Relaxed structures from a DFT study of Ir(CH2CHCH2)3 adsorbed on Al/Ir-terminated IrAl(110)

They can include metastable forms and reference structures, such as a clean host or a free molecule. Learned potentials proposed many of the starting structures, and made any amorphous part.

A slab (Al56C9H15Ir57), relaxed in rev-vdW-DF2 with the first 56 atoms held:
137
Lattice="14.7277 0 0 -4.9092 12.1497 0 0 0 27.5" pbc="T T F"
Al 3.682 0 6
Al 11.046 0 6
Ir 1.227 0.868 6
Ir 8.591 0.868 6
Al 6.137 1.736 6
Al 13.5 1.736 6
Ir 3.682 2.603 6
Ir 11.046 2.603 6
Al 1.227 3.471 6
Al 8.591 3.471 6
Ir -1.227 4.339 6
Ir 6.137 4.339 6
Al 3.682 5.207 6
Al 11.046 5.207 6
Ir 1.227 6.075 6
Ir 8.591 6.075 6
Al -1.227 6.943 6
Al 6.137 6.943 6
Ir 3.682 7.811 6
Ir 11.046 7.811 6
Al 1.227 8.678 6
Al 8.591 8.678 6
Ir -1.227 9.546 6
Ir 6.137 9.546 6
Al -3.682 10.414 6
Al 3.682 10.414 6
Ir 1.227 11.282 6
Ir 8.591 11.282 6
Al 0 0 8.126
Al 7.364 0 8.126
Ir 4.909 0.868 8.126
Ir 12.273 0.868 8.126
Al 2.455 1.736 8.126
Al 9.819 1.736 8.126
Ir 0 2.603 8.126
Ir 7.364 2.603 8.126
Al 4.909 3.471 8.126
Al 12.273 3.471 8.126
Ir 2.455 4.339 8.126
Ir 9.819 4.339 8.126
Al 0 5.207 8.126
Al 7.364 5.207 8.126
Ir -2.455 6.075 8.126
Ir 4.909 6.075 8.126
Al 2.455 6.943 8.126
Al 9.819 6.943 8.126
Ir 0 7.811 8.126
Ir 7.364 7.811 8.126
Al -2.455 8.678 8.126
Al 4.909 8.678 8.126
Ir 2.455 9.546 8.126
Ir 9.819 9.546 8.126
Al 0 10.414 8.126
Al 7.364 10.414 8.126
Ir -2.455 11.282 8.126
Ir 4.909 11.282 8.126
Ir 1.207 0.896 10.218
Ir 8.592 0.866 10.193
Ir 3.679 2.609 10.196
Ir 11.041 2.599 10.186
Ir -1.226 4.344 10.208
Ir 6.136 4.338 10.193
Ir 1.233 6.08 10.188
Ir 8.596 6.068 10.199
Ir 3.682 7.811 10.193
Ir 11.069 7.779 10.216
Ir -1.227 9.547 10.197
Ir 6.14 9.54 10.195
Ir 1.224 11.287 10.194
Ir 8.592 11.281 10.199
Al 3.676 0.004 10.268
Al 6.135 1.737 10.266
Al 13.496 1.73 10.286
Al 1.23 3.473 10.29
Al 8.581 3.464 10.261
Al 3.692 5.213 10.258
Al 11.039 5.204 10.293
Al -1.226 6.949 10.294
Al 6.138 6.94 10.267
Al 1.236 8.691 10.259
Al 8.597 8.672 10.269
Al -3.682 10.412 10.267
Al 3.682 10.414 10.267
Al 6.128 12.137 10.262
Ir 12.237 0.834 12.27
Ir 4.912 0.875 12.273
Ir 7.358 2.596 12.274
Ir 9.777 4.309 12.277
Ir 2.492 4.367 12.274
Ir 4.913 6.076 12.274
Ir 0.039 7.846 12.269
Ir 7.362 7.8 12.274
Ir 9.82 9.537 12.273
Ir 2.459 9.559 12.275
Ir -2.456 11.286 12.274
Ir 4.902 11.268 12.276
Ir -0.034 2.604 12.359
Al 12.215 3.435 12.366
Al 0.047 5.244 12.378
Ir 12.278 6.043 12.381
Al 7.363 0 12.515
Al 2.468 1.745 12.465
Al 9.787 1.706 12.519
Al 4.929 3.475 12.518
Al 7.344 5.2 12.521
Al 9.809 6.93 12.491
Al 2.488 6.972 12.511
Al -2.445 8.685 12.471
Al 4.908 8.674 12.514
Al 0.008 10.439 12.513
Al 7.355 10.389 12.512
Al 9.807 12.131 12.485
C -0.617 3.268 14.474
H 0.143 5.316 14.471
C -2.015 5.442 14.503
H 13.24 2.679 14.788
H 0.313 2.779 14.816
C -0.744 4.717 14.781
H 11.835 4.902 14.879
H -1.998 6.45 14.941
H 2.093 4.421 15.283
H 1.152 6.651 16.001
C 1.826 4.613 16.331
C 1.298 5.862 16.745
H 11.929 3.057 16.823
Ir -0.228 4.299 16.836
H 1.935 2.532 16.969
C 1.731 3.554 17.299
C 12.459 3.834 17.378
H 11.917 4.781 17.467
H 1.438 6.211 17.771
H 1.995 3.756 18.341
C -1.362 3.455 18.422
H 13.572 2.409 18.66
C -0.568 4.517 18.957
H -1.014 5.506 19.1
H 0.233 4.274 19.66

A slab (Al56C9H15Ir57), relaxed in rev-vdW-DF2 with the first 56 atoms held:
137
Lattice="14.7277 0 0 -4.9092 12.1497 0 0 0 27.5" pbc="T T F"
Al 3.682 0 6
Al 11.046 0 6
Ir 1.227 0.868 6
Ir 8.591 0.868 6
Al 6.137 1.736 6
Al 13.5 1.736 6
Ir 3.682 2.603 6
Ir 11.046 2.603 6
Al 1.227 3.471 6
Al 8.591 3.471 6
Ir -1.227 4.339 6
Ir 6.137 4.339 6
Al 3.682 5.207 6
Al 11.046 5.207 6
Ir 1.227 6.075 6
Ir 8.591 6.075 6
Al -1.227 6.943 6
Al 6.137 6.943 6
Ir 3.682 7.811 6
Ir 11.046 7.811 6
Al 1.227 8.678 6
Al 8.591 8.678 6
Ir -1.227 9.546 6
Ir 6.137 9.546 6
Al -3.682 10.414 6
Al 3.682 10.414 6
Ir 1.227 11.282 6
Ir 8.591 11.282 6
Al 0 0 8.126
Al 7.364 0 8.126
Ir 4.909 0.868 8.126
Ir 12.273 0.868 8.126
Al 2.455 1.736 8.126
Al 9.819 1.736 8.126
Ir 0 2.603 8.126
Ir 7.364 2.603 8.126
Al 4.909 3.471 8.126
Al 12.273 3.471 8.126
Ir 2.455 4.339 8.126
Ir 9.819 4.339 8.126
Al 0 5.207 8.126
Al 7.364 5.207 8.126
Ir -2.455 6.075 8.126
Ir 4.909 6.075 8.126
Al 2.455 6.943 8.126
Al 9.819 6.943 8.126
Ir 0 7.811 8.126
Ir 7.364 7.811 8.126
Al -2.455 8.678 8.126
Al 4.909 8.678 8.126
Ir 2.455 9.546 8.126
Ir 9.819 9.546 8.126
Al 0 10.414 8.126
Al 7.364 10.414 8.126
Ir -2.455 11.282 8.126
Ir 4.909 11.282 8.126
Ir 1.228 0.865 10.196
Ir 8.595 0.868 10.195
Ir 3.679 2.607 10.197
Ir 11.044 2.606 10.195
Ir -1.227 4.337 10.194
Ir 6.137 4.338 10.196
Ir 1.225 6.076 10.197
Ir 8.589 6.08 10.195
Ir 3.66 7.839 10.208
Ir 11.047 7.812 10.195
Ir -1.226 9.542 10.197
Ir 6.136 9.551 10.194
Ir 1.251 11.248 10.209
Ir 8.59 11.281 10.195
Al 3.683 -0.001 10.266
Al 11.054 0.007 10.264
Al 6.135 1.735 10.266
Al 13.5 1.734 10.269
Al 1.225 3.469 10.272
Al 8.592 3.476 10.268
Al 3.683 5.209 10.267
Al 11.044 5.208 10.27
Al -1.235 6.936 10.264
Al 6.135 6.941 10.267
Al 1.218 8.67 10.299
Al 8.593 8.68 10.268
Al -3.682 10.414 10.269
Al 3.69 10.42 10.297
Ir 4.904 0.869 12.27
Ir 12.274 0.873 12.281
Ir -0.007 2.596 12.276
Ir 7.365 2.616 12.276
Ir 2.456 4.336 12.277
Ir 9.816 4.347 12.276
Ir 4.9 6.085 12.271
Ir 12.268 6.071 12.278
Ir -0.037 7.782 12.282
Ir 7.373 7.809 12.276
Ir 9.819 9.548 12.275
Ir -2.46 11.284 12.278
Ir 4.946 11.309 12.284
Al 7.371 0.034 12.424
Al 2.443 6.927 12.446
Al 4.94 8.68 12.414
Ir 2.438 9.568 12.42
Al -0.024 10.416 12.442
Al 2.45 1.735 12.506
Al 9.827 1.759 12.507
Al 4.91 3.476 12.503
Al 12.268 3.471 12.51
Al -0.012 5.184 12.508
Al 7.359 5.214 12.506
Al 9.824 6.945 12.509
Al -2.473 8.676 12.512
Al 7.382 10.421 12.513
Al 9.813 12.148 12.51
C 2.658 9.364 14.557
H 3.236 10.411 14.632
H 3.384 8.595 14.856
H 5.846 0.296 15.1
H 0.591 9.86 15.239
H 4.994 12.011 15.421
C 1.543 9.399 15.521
H 5.167 9.467 15.902
C 6.471 0.372 15.995
H 7.121 1.249 16.026
C 4.616 12.089 16.449
Ir 2.857 10.782 16.531
H 9.443 0.961 16.828
C 1.721 8.862 16.813
C 4.777 9.704 16.897
H 2.451 8.068 16.979
H 0.215 11.306 17.206
C 1.143 11.883 17.183
C 4.855 11.034 17.373
H 0.891 8.896 17.523
H 4.794 8.881 17.613
C 2.094 11.793 18.26
H 4.862 11.228 18.448
H 7.627 0.515 18.483
H 1.834 11.187 19.131

A slab (Al56C9H15Ir57), relaxed in rev-vdW-DF2 with the first 56 atoms held:
137
Lattice="14.7277 0 0 -4.9092 12.1497 0 0 0 27.5" pbc="T T F"
Al 3.682 0 6
Al 11.046 0 6
Ir 1.227 0.868 6
Ir 8.591 0.868 6
Al 6.137 1.736 6
Al 13.5 1.736 6
Ir 3.682 2.603 6
Ir 11.046 2.603 6
Al 1.227 3.471 6
Al 8.591 3.471 6
Ir -1.227 4.339 6
Ir 6.137 4.339 6
Al 3.682 5.207 6
Al 11.046 5.207 6
Ir 1.227 6.075 6
Ir 8.591 6.075 6
Al -1.227 6.943 6
Al 6.137 6.943 6
Ir 3.682 7.811 6
Ir 11.046 7.811 6
Al 1.227 8.678 6
Al 8.591 8.678 6
Ir -1.227 9.546 6
Ir 6.137 9.546 6
Al -3.682 10.414 6
Al 3.682 10.414 6
Ir 1.227 11.282 6
Ir 8.591 11.282 6
Al 0 0 8.126
Al 7.364 0 8.126
Ir 4.909 0.868 8.126
Ir 12.273 0.868 8.126
Al 2.455 1.736 8.126
Al 9.819 1.736 8.126
Ir 0 2.603 8.126
Ir 7.364 2.603 8.126
Al 4.909 3.471 8.126
Al 12.273 3.471 8.126
Ir 2.455 4.339 8.126
Ir 9.819 4.339 8.126
Al 0 5.207 8.126
Al 7.364 5.207 8.126
Ir -2.455 6.075 8.126
Ir 4.909 6.075 8.126
Al 2.455 6.943 8.126
Al 9.819 6.943 8.126
Ir 0 7.811 8.126
Ir 7.364 7.811 8.126
Al -2.455 8.678 8.126
Al 4.909 8.678 8.126
Ir 2.455 9.546 8.126
Ir 9.819 9.546 8.126
Al 0 10.414 8.126
Al 7.364 10.414 8.126
Ir -2.455 11.282 8.126
Ir 4.909 11.282 8.126
Ir 1.228 0.867 10.194
Ir 8.592 0.867 10.195
Ir 3.684 2.601 10.193
Ir 11.042 2.605 10.197
Ir 6.136 4.343 10.195
Ir -1.252 4.364 10.203
Ir 1.216 6.096 10.202
Ir 8.593 6.072 10.195
Ir 3.68 7.811 10.196
Ir 11.06 7.785 10.203
Ir -1.205 9.523 10.202
Ir 6.138 9.541 10.195
Ir 1.23 11.281 10.197
Ir 8.589 11.284 10.194
Al 6.137 1.737 10.269
Al 13.499 1.737 10.265
Al 1.227 3.471 10.265
Al 8.586 3.468 10.264
Al 3.682 5.205 10.262
Al 11.038 5.199 10.297
Al -1.225 6.943 10.318
Al 6.136 6.942 10.272
Al 1.24 8.688 10.291
Al 8.592 8.68 10.261
Al -3.681 10.414 10.266
Al 3.687 10.416 10.264
Al -1.224 12.148 10.265
Al 6.137 12.148 10.269
Ir 4.911 0.873 12.275
Ir 12.275 0.863 12.276
Ir 0.001 2.589 12.269
Ir 7.363 2.605 12.274
Ir 2.459 4.349 12.267
Ir 9.784 4.318 12.283
Ir 4.903 6.067 12.274
Ir 7.368 7.817 12.275
Ir 9.814 9.532 12.267
Ir 2.487 9.568 12.283
Ir -2.45 11.294 12.27
Ir 4.912 11.279 12.273
Al 0.021 5.175 12.419
Ir -2.426 6.051 12.4
Al 9.805 6.932 12.443
Ir 0.004 7.832 12.383
Al -2.477 8.714 12.41
Al 7.371 0.016 12.515
Al 2.459 1.746 12.505
Al 9.812 1.717 12.514
Al 12.262 3.449 12.469
Al 4.91 3.468 12.51
Al 7.344 5.208 12.51
Al 2.467 6.95 12.468
Al 4.924 8.675 12.509
Al 0.018 10.436 12.485
Al 7.365 10.417 12.509
Al 9.818 12.136 12.505
C -2.514 6.583 14.543
C 0.003 7.35 14.567
H 0.438 6.354 14.714
H 11.239 7.014 14.805
H 12.245 5.528 14.957
C -1.4 7.456 15.023
H 0.652 8.088 15.057
H -1.72 8.505 15.148
H -1.031 3.948 15.418
H 0.554 4.522 16.142
C -0.53 4.449 16.256
Ir -1.702 6.252 16.807
H 10.803 8.086 16.902
H 11.579 3.938 17.008
H -1.618 8.959 17.393
C -1.074 4.354 17.57
C 11.437 7.553 17.616
C 12.241 4.404 17.742
C -1.99 8.052 17.875
H -0.414 4.423 18.438
H 10.903 6.97 18.368
C -1.107 7.173 18.607
H -0.055 7.458 18.698
H 11.836 4.468 18.754
H -1.502 6.632 19.475

A slab (Al56C9H15Ir57), relaxed in rev-vdW-DF2 with the first 56 atoms held:
137
Lattice="14.7277 0 0 -4.9092 12.1497 0 0 0 27.5" pbc="T T F"
Al 3.682 0 6
Al 11.046 0 6
Ir 1.227 0.868 6
Ir 8.591 0.868 6
Al 6.137 1.736 6
Al 13.5 1.736 6
Ir 3.682 2.603 6
Ir 11.046 2.603 6
Al 1.227 3.471 6
Al 8.591 3.471 6
Ir -1.227 4.339 6
Ir 6.137 4.339 6
Al 3.682 5.207 6
Al 11.046 5.207 6
Ir 1.227 6.075 6
Ir 8.591 6.075 6
Al -1.227 6.943 6
Al 6.137 6.943 6
Ir 3.682 7.811 6
Ir 11.046 7.811 6
Al 1.227 8.678 6
Al 8.591 8.678 6
Ir -1.227 9.546 6
Ir 6.137 9.546 6
Al -3.682 10.414 6
Al 3.682 10.414 6
Ir 1.227 11.282 6
Ir 8.591 11.282 6
Al 0 0 8.126
Al 7.364 0 8.126
Ir 4.909 0.868 8.126
Ir 12.273 0.868 8.126
Al 2.455 1.736 8.126
Al 9.819 1.736 8.126
Ir 0 2.603 8.126
Ir 7.364 2.603 8.126
Al 4.909 3.471 8.126
Al 12.273 3.471 8.126
Ir 2.455 4.339 8.126
Ir 9.819 4.339 8.126
Al 0 5.207 8.126
Al 7.364 5.207 8.126
Ir -2.455 6.075 8.126
Ir 4.909 6.075 8.126
Al 2.455 6.943 8.126
Al 9.819 6.943 8.126
Ir 0 7.811 8.126
Ir 7.364 7.811 8.126
Al -2.455 8.678 8.126
Al 4.909 8.678 8.126
Ir 2.455 9.546 8.126
Ir 9.819 9.546 8.126
Al 0 10.414 8.126
Al 7.364 10.414 8.126
Ir -2.455 11.282 8.126
Ir 4.909 11.282 8.126
Ir 8.618 0.84 10.222
Ir 1.225 0.864 10.193
Ir 3.678 2.603 10.193
Ir 11.049 2.602 10.194
Ir -1.228 4.339 10.193
Ir 6.133 4.343 10.196
Ir 1.226 6.074 10.193
Ir 8.596 6.072 10.194
Ir 3.672 7.82 10.204
Ir 11.046 7.815 10.193
Ir -1.225 9.546 10.195
Ir 6.113 9.582 10.222
Ir 1.233 11.268 10.202
Ir 8.588 11.284 10.195
Al 3.678 -0.001 10.263
Al 11.051 0.003 10.305
Al 6.134 1.742 10.266
Al 13.506 1.74 10.258
Al 1.224 3.467 10.27
Al 8.589 3.475 10.262
Al 3.68 5.202 10.265
Al 11.048 5.21 10.272
Al -1.231 6.941 10.263
Al 6.143 6.939 10.265
Al 1.216 8.669 10.279
Al 8.594 8.677 10.261
Al -3.682 10.415 10.268
Al 3.683 10.418 10.287
Ir 4.885 0.875 12.269
Ir 12.312 0.895 12.279
Ir -0.008 2.599 12.275
Ir 7.37 2.612 12.268
Ir 2.45 4.327 12.273
Ir 9.816 4.346 12.275
Ir -2.447 6.083 12.275
Ir 4.899 6.069 12.272
Ir -0.024 7.788 12.28
Ir 7.381 7.813 12.266
Ir 9.826 9.539 12.274
Ir 2.429 9.565 12.305
Ir -2.455 11.284 12.273
Al 7.31 0.04 12.403
Al 9.833 1.771 12.431
Al 4.943 8.625 12.393
Al 7.407 10.422 12.438
Al 2.438 1.735 12.514
Al 4.911 3.469 12.507
Al 12.28 3.497 12.519
Al -0.008 5.189 12.518
Al 7.36 5.215 12.507
Al 2.429 6.912 12.461
Al 9.83 6.94 12.511
Al -2.461 8.681 12.519
Al -0.033 10.405 12.488
Ir 4.897 11.26 12.455
Al -4.889 12.148 12.518
H 2.79 9.616 14.347
C 4.866 10.435 14.572
C 4.681 11.877 14.586
H 8.607 0.165 14.808
H 10.436 0.339 14.911
H 5.857 10.082 14.876
C 3.753 9.524 14.959
H 4.033 8.466 15.053
H 1.177 10.652 15.228
H 6.059 0.156 16.043
C 1.429 11.252 16.11
H 1.784 8.577 16.638
Ir 3.5 10.659 16.704
H 6.197 10.707 17.175
C 2.072 9.295 17.413
C 1.506 10.631 17.379
H 9.723 0.682 17.632
C 5.384 10.158 17.663
H 5.621 9.116 17.89
C 9.03 0.038 18.183
H 1.316 11.186 18.302
H 2.269 8.843 18.39
C 4.528 10.881 18.561
H 8.287 0.569 18.781
H 4.054 10.377 19.409
